Relaxed structures: Pna21 MgSiN2(100) on Pna21 ZnGeN2(100)

1 cell of MgSiN2(100) on 1 of ZnGeN2(100), with [001] along [001]; the film is strained by +4.2% and −0.4% in the plane and −0.5% along its normal. The learned potential PET-MAD placed the film on the substrate, for up to three pairs of terminations. DFT then relaxed up to 6 Å on each side of the interface, with the rest of the substrate held and the rest of the film rigid, and the same atoms of each slab alone.

The interface (14 Ge, 14 Mg, 56 N, 14 Si and 14 Zn atoms), relaxed in r2SCAN+rVV10:
112
Lattice="5.1819 0 0 0 6.4198 0 0 0 50.4" pbc="T T F"
N 0.556 5.563 7.341
N 0.737 2.501 7.597
Zn 2.41 5.635 7.631
Ge 2.469 2.46 7.835
Zn 0.003 0.76 8.236
N 3.352 3.975 8.185
Ge 0.045 4.108 8.22
N 3.174 0.903 8.433
N 0.545 4.095 10.076
Zn 2.57 4.026 10.218
N 0.734 0.711 10.268
Ge 2.581 0.788 10.251
Ge 0.023 5.604 11.023
N 3.335 5.7 10.979
N 3.155 2.316 11.141
Zn 0.009 2.415 11.057
N 0.561 5.519 12.806
Ge 2.591 2.406 12.918
Zn 2.595 5.623 12.884
N 0.731 2.501 12.976
N 3.322 3.919 13.697
Zn 0.004 0.797 13.789
Ge 0 4.014 13.755
N 3.152 0.901 13.867
N 0.561 4.111 15.526
Ge 2.591 0.804 15.638
Zn 2.595 4.007 15.603
N 0.731 0.709 15.696
N 3.322 5.711 16.416
Zn 0.004 2.413 16.509
Ge 0 5.616 16.474
N 3.152 2.309 16.586
N 0.561 5.519 18.245
Zn 2.595 5.623 18.323
Ge 2.591 2.406 18.358
N 0.731 2.501 18.416
N 3.322 3.919 19.136
Zn 0.004 0.797 19.229
Ge 0 4.014 19.194
N 3.152 0.901 19.306
Zn 2.597 4.008 21.045
N 0.561 4.11 20.964
N 0.731 0.713 21.125
Ge 2.59 0.804 21.071
Zn 0.004 2.409 21.95
Ge 0.001 5.622 21.898
N 3.323 5.717 21.852
N 3.151 2.3 22.023
N 0.568 5.54 23.661
Ge 2.596 2.399 23.793
Zn 2.606 5.647 23.759
N 0.732 2.498 23.859
N 3.33 3.924 24.52
Ge 0.001 4.036 24.597
Zn 0.017 0.789 24.686
N 3.143 0.925 24.804
Mg 2.642 4.02 26.447
N 0.521 4.169 26.369
Si 2.631 0.772 26.485
N 0.867 0.585 26.576
N 3.462 5.808 27.138
Si 0.033 5.611 27.238
Mg 0.061 2.375 27.304
N 3.092 2.194 27.414
N 0.515 5.429 28.917
Mg 2.666 5.622 29.045
Si 2.628 2.398 29.099
N 0.871 2.593 29.221
N 3.464 3.806 29.719
Si 0.042 4.004 29.838
Mg 0.072 0.79 29.93
N 3.103 0.992 30.044
N 0.513 4.199 31.521
Mg 2.671 3.989 31.644
Si 2.629 0.793 31.722
N 0.869 0.599 31.839
N 3.46 5.803 32.343
Mg 0.077 2.413 32.536
Si 0.038 5.609 32.459
N 3.104 2.202 32.66
N 0.513 5.414 34.139
Si 2.63 2.4 34.34
Mg 2.67 5.624 34.263
N 0.87 2.595 34.455
N 3.462 3.81 34.96
Si 0.039 4.004 35.077
Mg 0.08 0.781 35.155
N 3.104 0.991 35.278
N 0.513 4.199 36.757
Mg 2.671 3.989 36.88
Si 2.629 0.793 36.958
N 0.869 0.599 37.075
N 3.46 5.803 37.579
Si 0.038 5.609 37.695
Mg 0.077 2.413 37.772
N 3.104 2.202 37.896
N 0.509 5.411 39.389
Mg 2.672 5.605 39.513
Si 2.647 2.388 39.58
N 0.883 2.6 39.679
N 3.472 3.8 40.19
Mg 0.07 0.83 40.312
Si 0.028 3.977 40.288
N 3.083 0.962 40.477
N 0.543 4.165 42.014
Si 2.696 0.875 42.238
Mg 2.679 3.965 42.211
N 0.894 0.612 42.327
Si 5.127 5.666 42.536
N 3.495 5.797 42.703
Mg 5.148 2.361 43.011
N 3.148 2.245 43.072

The strained slab of Pna21 MgSiN2(100) alone (14 Mg, 28 N and 14 Si atoms), relaxed in r2SCAN+rVV10:
56
Lattice="5.1819 0 0 0 6.4198 0 0 0 30.24" pbc="T T F"
Mg 2.568 4.038 6.811
N 0.571 4.16 6.759
N 0.906 0.61 7.134
Si 2.538 0.735 7.297
N 3.489 5.789 7.495
Mg 0.094 2.439 7.615
Si 0.106 5.53 7.589
N 3.142 2.236 7.817
N 0.485 5.443 9.35
Si 2.62 2.426 9.54
Mg 2.651 5.57 9.508
N 0.878 2.607 9.634
N 3.469 3.803 10.15
Si 0.051 4.016 10.246
Mg 0.079 0.802 10.313
N 3.095 0.991 10.438
N 0.511 4.201 11.933
Si 2.627 0.795 12.134
Mg 2.669 3.991 12.056
N 0.867 0.601 12.251
N 3.457 5.805 12.755
Mg 0.075 2.415 12.948
Si 0.036 5.611 12.871
N 3.102 2.203 13.072
N 0.511 5.415 14.551
Mg 2.668 5.625 14.675
Si 2.628 2.402 14.752
N 0.868 2.596 14.867
N 3.459 3.811 15.372
Si 0.037 4.006 15.489
Mg 0.078 0.783 15.567
N 3.102 0.993 15.69
N 0.511 4.201 17.169
Mg 2.669 3.991 17.292
Si 2.627 0.795 17.37
N 0.867 0.601 17.487
N 3.457 5.805 17.991
Si 0.036 5.611 18.107
Mg 0.075 2.415 18.184
N 3.102 2.203 18.308
N 0.507 5.413 19.801
Mg 2.669 5.606 19.925
Si 2.645 2.39 19.992
N 0.881 2.602 20.091
N 3.47 3.802 20.602
Mg 0.068 0.831 20.724
Si 0.026 3.979 20.7
N 3.08 0.963 20.889
N 0.541 4.167 22.426
Mg 2.677 3.967 22.623
N 0.892 0.613 22.739
Si 2.693 0.877 22.65
Si 5.125 5.668 22.948
N 3.493 5.799 23.115
Mg 5.146 2.362 23.422
N 3.146 2.246 23.484
